Relaxed point defects in MgBi2O4 (P42/mbc)

Each is one defect in a periodic cell, named by the atoms that it adds and removes. Nearby atoms may have rearranged, and its site needn't be the most stable one. Unless it was free, the lattice is the bulk crystal's, which may come from another functional.

Mg in place of one Bi atom (Bi15Mg9O32, charge -1), loosely relaxed in r2SCAN:
56
Lattice="0 8.5547 -6.1832 8.5547 0 -6.1832 -8.5547 0 -6.1832" pbc="T T T"
O -3.114 7.776 -15.501
Bi 1.374 7.094 -15.42
Mg -0.05 4.24 -13.889
O -1.365 5.895 -13.943
O 2.852 7.024 -13.916
Mg 4.279 8.547 -13.927
Mg 1.768 1.83 -12.368
O 0.932 5.233 -12.372
Bi 2.953 5.633 -12.352
Bi 7.144 7.205 -12.365
O -3.539 7.326 -12.361
Bi -1.485 7.311 -12.356
O 5.081 7.383 -12.362
O -1.009 3.239 -12.348
O -2.927 1.57 -10.767
Mg -0.046 4.242 -10.832
O 7.106 5.787 -10.811
O -1.366 5.876 -10.784
O -5.791 7.099 -10.824
O 2.787 7.081 -10.849
O 1.139 2.497 -10.694
Bi -1.322 1.466 -9.409
Bi 2.762 2.807 -9.423
O 7.306 3.54 -9.303
O -7.371 5.024 -9.254
O 1.186 5.014 -9.307
Bi -2.862 5.721 -9.306
Bi 1.377 7.085 -9.275
O -3.111 7.767 -9.271
O 3.077 0.757 -9.244
O -1.243 3.526 -9.208
Bi 5.697 5.731 -9.244
Bi -5.793 2.793 -9.105
O -7.437 2.487 -7.859
O 2.84 7.016 -7.761
Mg -4.293 0.005 -7.734
O -2.568 1.247 -7.676
O 5.745 1.458 -7.729
O 1.579 2.919 -7.674
Mg -0.005 4.282 -7.713
O -1.451 5.787 -7.737
O 3.507 1.161 -6.201
O -4.958 1.304 -6.213
Bi 1.444 1.455 -6.177
Bi -2.801 2.734 -6.214
Bi 5.519 2.9 -6.214
O -0.702 3.061 -6.164
O 0.735 5.516 -6.192
Bi 2.799 5.639 -6.161
O -2.654 1.33 -4.666
O 1.6 2.931 -4.69
Mg -4.308 0.025 -4.645
Mg 4.256 0.009 -4.637
Mg -0.006 4.291 -4.642
O 3.056 0.741 -3.114
Bi -1.302 1.472 -3.016

Bi in place of one O atom (Bi17Mg8O31, charge +1), loosely relaxed in r2SCAN:
56
Lattice="0 8.5547 -6.1832 8.5547 0 -6.1832 -8.5547 0 -6.1832" pbc="T T T"
O -3.007 7.83 -15.418
Bi 1.38 6.919 -15.336
O 3.025 6.79 -14.007
Mg 0.001 4.165 -13.926
O -1.636 5.511 -13.854
Mg 4.268 8.464 -13.86
Bi -1.35 7.148 -12.556
O 0.795 5.502 -12.523
Bi 7.086 7.226 -12.387
O -0.668 3.044 -12.258
Bi 1.519 1.485 -12.237
Bi 2.855 5.64 -12.224
O 5.028 7.335 -12.215
O -3.405 7.351 -12.203
O 2.623 7.272 -10.866
O -2.95 1.637 -10.794
Mg 0.092 4.361 -10.818
O -1.122 6.049 -10.753
O -5.846 6.98 -10.797
O 1.648 2.949 -10.746
O 7.237 5.898 -10.719
Mg -4.454 8.337 -10.73
Bi -1.307 1.409 -9.463
Bi -2.812 5.831 -9.526
Bi -5.763 2.859 -9.4
Bi 5.632 5.763 -9.358
O 7.222 3.315 -9.259
O -1.217 3.527 -9.279
O -7.421 4.868 -9.343
O -3.093 7.881 -9.308
O 3.056 0.719 -9.203
O 1.26 5.071 -9.24
Bi 1.443 7.157 -9.103
Bi 2.717 2.787 -8.866
O -2.554 1.398 -7.769
O 0.913 2.318 -7.812
Mg 0.055 4.309 -7.763
O -1.527 5.827 -7.811
Mg -4.144 0.039 -7.654
O 3.045 6.996 -7.721
O -6.924 2.875 -7.619
O 6.049 1.104 -7.52
Bi -2.772 3.466 -7.271
O 3.406 1.184 -6.256
Bi 5.824 2.831 -6.342
O -0.98 3.45 -6.291
O 0.891 5.385 -6.268
Bi 2.93 5.57 -6.169
Bi 1.342 1.114 -6.115
O -4.888 1.191 -5.956
Mg -0.093 4.245 -4.7
Mg 4.255 0.067 -4.57
Bi -3.487 2.594 -4.636
O 1.201 2.58 -4.607
Bi -1.402 1.166 -3.178
O 3.114 0.8 -2.959

Bi in place of one O atom (Bi17Mg8O31, charge +3), loosely relaxed in r2SCAN:
56
Lattice="0 8.5547 -6.1832 8.5547 0 -6.1832 -8.5547 0 -6.1832" pbc="T T T"
O -3.03 7.9 -15.569
Bi 1.178 7.023 -15.404
O -1.281 5.972 -13.967
O 2.693 7.319 -13.947
Mg -4.21 8.509 -13.876
Mg 0.084 4.348 -13.822
Bi 2.961 5.76 -12.495
O 0.871 5.593 -12.373
O 4.988 7.42 -12.43
Bi -2.751 2.982 -12.339
O -0.676 3.104 -12.259
Bi -5.809 5.659 -12.253
O -3.524 7.253 -12.304
Bi -1.432 7.202 -12.239
O 1.792 3.125 -10.886
Mg 0.154 4.39 -10.897
O -6.008 7.239 -10.856
O -1.495 5.599 -10.83
Mg -4.398 8.42 -10.82
O -3.012 1.651 -10.721
O 7.082 5.808 -10.736
O 2.993 6.922 -10.724
Bi -1.413 1.093 -9.48
Bi -5.841 2.733 -9.488
O 3.538 1.203 -9.388
Bi -3.036 5.781 -9.422
O -3.072 7.823 -9.363
O -7.357 4.969 -9.32
Bi 1.487 7.12 -9.28
O 1.085 5.03 -9.196
Bi 5.671 5.848 -9.174
O 7.328 3.455 -9.096
Bi 2.756 3.157 -9.001
O -1.433 3.242 -8.942
Mg 4.327 0.148 -7.777
O 1.095 2.55 -7.8
Mg -0.066 4.272 -7.753
O -7.071 2.765 -7.746
O -1.759 5.521 -7.701
O 2.859 7.006 -7.691
O -2.439 1.081 -7.622
O 5.96 1.417 -7.56
Bi -2.912 3.129 -7.379
Bi -1.525 7.067 -6.26
Bi 1.356 1.148 -6.245
O 3.396 1.269 -6.173
O 0.687 5.286 -6.192
O -4.735 1.281 -6.144
Bi -6.84 1.505 -6.037
O -1.437 3.168 -5.885
Mg 4.235 0.036 -4.676
Mg -0.112 4.256 -4.616
O 0.997 2.442 -4.538
Bi -2.838 2.522 -4.249
O 3.046 0.686 -3.038
Bi -0.838 1.341 -2.602

Bi in place of one O atom (Bi17Mg8O31, charge -1), loosely relaxed in r2SCAN:
56
Lattice="0 8.5547 -6.1832 8.5547 0 -6.1832 -8.5547 0 -6.1832" pbc="T T T"
O -3.106 7.806 -15.448
Bi 1.318 6.973 -15.279
O -1.212 6.018 -14.059
O 2.968 6.807 -13.965
Mg 4.33 8.445 -13.917
Mg 0.109 4.366 -13.834
O -3.63 7.18 -12.517
Bi 1.349 1.405 -12.393
O -0.709 3.123 -12.375
O 5.07 7.306 -12.36
O 0.876 5.496 -12.34
Bi 7.143 7.156 -12.286
Bi -1.548 7.302 -12.303
Bi 2.937 5.596 -12.233
O 6.838 5.503 -10.944
O -1.519 5.721 -10.915
O -2.78 1.491 -10.821
Mg 0.03 4.311 -10.836
O -6.03 6.894 -10.827
O 2.821 7.169 -10.848
Mg -4.665 8.189 -10.801
O 1.394 2.713 -10.721
Bi 3.009 2.728 -9.366
Bi -5.678 2.862 -9.362
O 1.227 5.147 -9.351
Bi 1.314 7.214 -9.385
O -3.312 7.655 -9.433
O -1.156 3.58 -9.285
O -7.365 4.925 -9.329
Bi -2.866 5.632 -9.279
Bi -1.48 1.516 -9.174
O 2.895 0.654 -9.079
Bi 5.698 5.735 -9.134
O 7.456 3.566 -9.043
O -3.127 1.783 -7.923
O -1.282 6.053 -7.916
Mg 0.106 4.393 -7.832
Mg -4.383 0.045 -7.708
O 2.584 7.193 -7.697
O 1.78 3.1 -7.577
O 6.057 1.144 -7.541
O -6.767 3.009 -7.543
Bi -2.766 3.511 -6.591
Bi 1.479 1.428 -6.353
O -0.707 3.186 -6.449
Bi 5.778 2.788 -6.289
Bi 2.704 5.604 -6.31
O 3.545 1.182 -6.178
O 0.653 5.465 -6.159
O -5.182 0.975 -6.009
Bi -2.801 1.482 -4.657
Mg -0.063 4.21 -4.65
Mg 4.289 0.014 -4.629
O 1.223 2.546 -4.525
O 3.024 0.789 -3.07
Bi -0.784 1.503 -2.71

Bi in place of one O atom (Bi17Mg8O31, charge -3), loosely relaxed in r2SCAN:
56
Lattice="0 8.5547 -6.1832 8.5547 0 -6.1832 -8.5547 0 -6.1832" pbc="T T T"
O -2.936 7.821 -15.373
Bi 1.416 7.104 -15.245
O 3.374 6.87 -14.565
Mg -0.18 4.142 -14.061
O -1.683 5.579 -13.835
Bi -2.87 2.898 -12.37
O -0.811 3.128 -12.366
Bi 4.001 5.484 -12.37
Bi 1.224 6.207 -12.359
Bi -1.724 7.095 -12.354
O 5.144 7.392 -12.371
Bi -5.815 5.898 -12.339
O -3.804 7.314 -12.349
O -6.1 7.445 -10.989
O -2.734 1.415 -10.86
O -1.683 5.563 -10.891
O 7.056 5.743 -10.785
O 1.282 2.655 -10.724
Mg -0.189 4.127 -10.666
O 3.375 6.858 -10.197
Bi 1.424 7.091 -9.489
Bi 2.855 3.026 -9.36
O 7.297 3.364 -9.373
Bi 5.431 5.733 -9.351
O -2.929 7.829 -9.373
O -7.457 5.025 -9.334
O 3.207 0.972 -9.24
Bi -1.367 1.241 -9.245
Bi -5.699 3.019 -9.204
O -1.255 3.334 -9.161
O 1.088 5.011 -9.234
Bi -3.136 5.743 -9.203
Mg 4.33 0.029 -7.789
O -7.259 2.681 -7.823
O -1.505 5.729 -7.767
Mg -4.365 0.054 -7.742
O 5.829 1.415 -7.694
O 1.556 2.906 -7.68
Mg -0.047 4.25 -7.716
O -2.703 1.264 -7.622
O 2.505 7.383 -7.585
O 3.466 1.031 -6.178
Bi -7.146 1.3 -6.192
O -5.077 1.338 -6.189
Bi 1.411 1.412 -6.195
Bi -2.809 2.839 -6.209
O -0.736 3.072 -6.18
O 0.607 5.546 -6.189
Bi -1.181 7.065 -6.192
O -2.756 1.332 -4.715
O 1.521 2.868 -4.669
Mg -0.052 4.254 -4.651
Mg 4.327 0.025 -4.577
Mg -4.376 0.072 -4.617
O 3.219 0.965 -3.108
Bi -1.372 1.271 -3.142

Bi in place of one O atom (Bi17Mg8O31, charge +2, atomic moments summing to 0.8 μB), loosely relaxed in r2SCAN:
56
Lattice="0 8.5547 -6.1832 8.5547 0 -6.1832 -8.5547 0 -6.1832" pbc="T T T"
O -2.993 7.835 -15.365
Bi 1.317 6.87 -15.311
O 3.019 6.897 -14.047
Mg -0.027 4.13 -13.912
O -1.673 5.458 -13.822
O 0.796 5.567 -12.627
Bi -1.254 7.089 -12.556
Bi -2.756 2.864 -12.401
Bi 2.9 5.684 -12.305
Bi 1.543 1.451 -12.181
O -0.699 3.11 -12.193
O 5.008 7.278 -12.203
O -3.31 7.132 -11.884
O 1.756 3.07 -10.863
O 2.619 7.229 -10.881
Mg 0.141 4.373 -10.823
O -5.938 7.088 -10.795
O -2.957 1.573 -10.728
O 7.274 5.944 -10.662
O -0.986 6.096 -10.693
Mg -4.485 8.436 -10.692
Bi -2.885 6.006 -9.792
Bi -1.391 1.151 -9.415
Bi -5.876 2.747 -9.416
O -7.389 4.819 -9.36
Bi 5.634 5.747 -9.351
O 7.229 3.334 -9.313
O 3.184 0.939 -9.211
O -1.233 3.355 -9.158
O 1.263 5.05 -9.214
O -3.069 7.981 -9.248
Bi 1.487 7.157 -9.091
Bi 2.837 3.01 -9.011
O -1.669 5.67 -7.858
Mg 4.291 0.006 -7.662
Mg -4.214 0.056 -7.678
O -2.606 1.378 -7.728
O 1.187 2.627 -7.714
O -7.102 2.697 -7.698
Mg 0.044 4.309 -7.75
O 3.098 6.918 -7.695
Bi -2.796 3.549 -7.636
O 6.031 1.198 -7.466
Bi -1.482 7.105 -6.276
Bi 1.397 1.134 -6.241
O 3.454 1.186 -6.172
O -1.26 3.447 -6.174
O 0.767 5.408 -6.24
Bi 2.825 5.579 -6.083
O -4.902 1.111 -6.04
Bi -3.119 2.612 -4.84
Mg -0.116 4.237 -4.678
Mg 4.23 0.023 -4.585
O 1.088 2.465 -4.621
O 3.057 0.688 -2.979
Bi -1.31 1.159 -3.041

Bi in place of one Mg atom (Bi17Mg7O32, charge +3), loosely relaxed in r2SCAN:
56
Lattice="0 8.5547 -6.1832 8.5547 0 -6.1832 -8.5547 0 -6.1832" pbc="T T T"
O -3.059 7.845 -15.541
Bi 1.437 7.046 -15.323
O 3.145 6.758 -14.091
Mg 0.023 4.283 -13.963
O -1.212 6.042 -13.954
Mg -4.241 8.481 -13.911
Mg 4.348 8.525 -13.913
O 0.991 5.277 -12.407
O -0.93 3.168 -12.321
O -3.517 7.337 -12.315
O 4.982 7.346 -12.291
Bi -1.471 7.375 -12.313
Bi 3.174 5.772 -12.227
O 2.561 7.369 -11.028
O -5.977 7.289 -10.93
O 1.557 2.726 -10.822
Bi 0.014 4.265 -10.823
O 7.059 5.728 -10.835
O -1.5 5.78 -10.823
O -3.089 1.714 -10.61
Bi -1.49 1.105 -9.415
Bi 3.075 2.808 -9.281
O -7.304 4.982 -9.335
O 1.115 5.206 -9.324
Bi -3.094 5.759 -9.331
O -3.056 7.804 -9.328
O 3.096 0.761 -9.175
Bi -5.784 2.805 -9.175
O -0.994 3.29 -9.234
O 7.281 3.632 -9.198
Bi 5.791 5.731 -9.172
Bi 1.467 7.421 -9.23
O -7.355 2.559 -7.795
O 2.942 6.912 -7.84
O 1.729 3.092 -7.655
Mg -0.003 4.263 -7.681
O -1.755 5.505 -7.696
O -2.478 1.131 -7.553
O 5.907 1.346 -7.621
O -5.032 1.179 -6.281
Bi 1.465 1.506 -6.294
Bi -2.765 2.843 -6.324
O 0.648 5.551 -6.252
Bi -1.459 7.045 -6.275
Bi -7.08 1.203 -6.176
O 3.585 1.279 -6.24
Bi 5.412 2.811 -6.221
O -0.701 3.03 -6.138
Bi 2.723 5.674 -6.126
Mg -4.312 0.041 -4.638
Mg 4.213 0.064 -4.637
O 1.46 2.785 -4.629
Mg -0.019 4.291 -4.639
O -3.002 1.705 -4.531
Bi -1.395 1.556 -3.141
O 3.004 0.686 -3.024

Bi in place of one Mg atom (Bi17Mg7O32, charge +1), loosely relaxed in r2SCAN:
56
Lattice="0 8.5547 -6.1832 8.5547 0 -6.1832 -8.5547 0 -6.1832" pbc="T T T"
O -3.086 7.777 -15.475
Bi 1.475 7.007 -15.294
O 3.2 6.778 -14.091
Mg 0.024 4.299 -13.987
O -1.284 5.975 -13.948
Mg -4.256 8.549 -13.92
O -1.026 3.079 -12.595
O 1.044 5.501 -12.591
O -3.591 7.335 -12.382
Bi 3.126 5.673 -12.29
Bi -1.539 7.353 -12.338
O 5.061 7.378 -12.346
O -2.831 1.457 -10.814
O 1.483 2.462 -10.751
Bi 0.001 4.24 -10.849
O 7.061 5.741 -10.83
O -1.664 5.82 -10.85
O -5.856 7.16 -10.846
O 2.804 7.162 -10.85
O -7.287 4.952 -9.352
Bi -1.362 1.158 -9.348
Bi 3.053 2.712 -9.308
O 7.314 3.654 -9.302
Bi -3.097 5.816 -9.254
Bi 1.383 7.365 -9.322
O -3.031 7.868 -9.253
O 3.068 0.668 -9.181
Bi -5.739 2.866 -9.233
Bi 5.752 5.692 -9.199
O -1.177 3.253 -9.096
O 1.21 5.275 -9.12
O 5.408 1.758 -7.893
Mg 4.303 0.006 -7.696
O -7.197 2.678 -7.731
O 1.709 3.002 -7.674
Mg 0.017 4.275 -7.689
O -1.662 5.58 -7.703
O -2.504 1.119 -7.564
O 2.592 7.364 -7.595
Bi -7.011 1.143 -6.256
Bi 1.425 1.463 -6.261
Bi -2.702 2.812 -6.32
O -4.961 1.227 -6.204
O -0.648 3.031 -6.165
O 0.645 5.531 -6.173
Bi 2.708 5.752 -6.243
Bi -1.41 7.08 -6.243
O 3.51 1.202 -6.145
Bi 5.443 2.907 -6.124
Mg -0.004 4.283 -4.651
Mg -4.28 0.012 -4.624
Mg 4.28 0.012 -4.621
O -2.805 1.538 -4.624
O 1.422 2.751 -4.607
O 3.091 0.781 -3.066
Bi -1.468 1.598 -2.979

Bi in place of one Mg atom (Bi17Mg7O32, charge +2, atomic moments summing to 0.9 μB), loosely relaxed in r2SCAN:
56
Lattice="0 8.5547 -6.1832 8.5547 0 -6.1832 -8.5547 0 -6.1832" pbc="T T T"
O -3.075 7.824 -15.534
Bi 1.437 7.038 -15.291
O 3.17 6.751 -14.096
Mg 0.022 4.276 -13.972
O -1.259 6.009 -13.945
Mg -4.239 8.492 -13.917
Mg 4.337 8.523 -13.907
O 1.02 5.359 -12.515
O -0.953 3.105 -12.414
O -3.539 7.351 -12.319
Bi -1.493 7.383 -12.328
O 5.003 7.359 -12.299
Bi 3.133 5.737 -12.235
O 2.59 7.334 -10.994
O -5.983 7.287 -10.905
O 1.607 2.67 -10.822
Bi 0.006 4.273 -10.823
O 7.056 5.731 -10.832
O -1.56 5.838 -10.823
O -3.053 1.686 -10.647
Bi -1.454 1.146 -9.407
O -7.307 4.983 -9.355
Bi 3.079 2.788 -9.271
Bi -3.098 5.78 -9.312
O -3.072 7.826 -9.325
O 3.095 0.744 -9.167
Bi -5.756 2.808 -9.191
O 7.287 3.624 -9.22
O 1.178 5.231 -9.232
Bi 5.763 5.728 -9.188
Bi 1.444 7.387 -9.222
O -1.077 3.261 -9.126
O -7.314 2.581 -7.795
O 2.908 6.981 -7.784
O 5.846 1.374 -7.674
O 1.71 3.053 -7.657
Mg 0.007 4.264 -7.671
O -1.721 5.55 -7.702
O -2.469 1.105 -7.549
Bi -2.754 2.839 -6.354
O -5.015 1.18 -6.288
Bi 1.464 1.479 -6.279
Bi -1.456 7.067 -6.257
Bi -7.06 1.198 -6.191
O 3.567 1.246 -6.233
Bi 5.447 2.834 -6.233
O 0.654 5.546 -6.229
O -0.701 3.032 -6.116
Bi 2.725 5.687 -6.115
Mg -4.317 0.045 -4.638
Mg 4.224 0.054 -4.638
O -3.002 1.709 -4.555
O 1.47 2.782 -4.632
Mg -0.021 4.292 -4.638
Bi -1.407 1.551 -3.155
O 3.036 0.706 -3.033
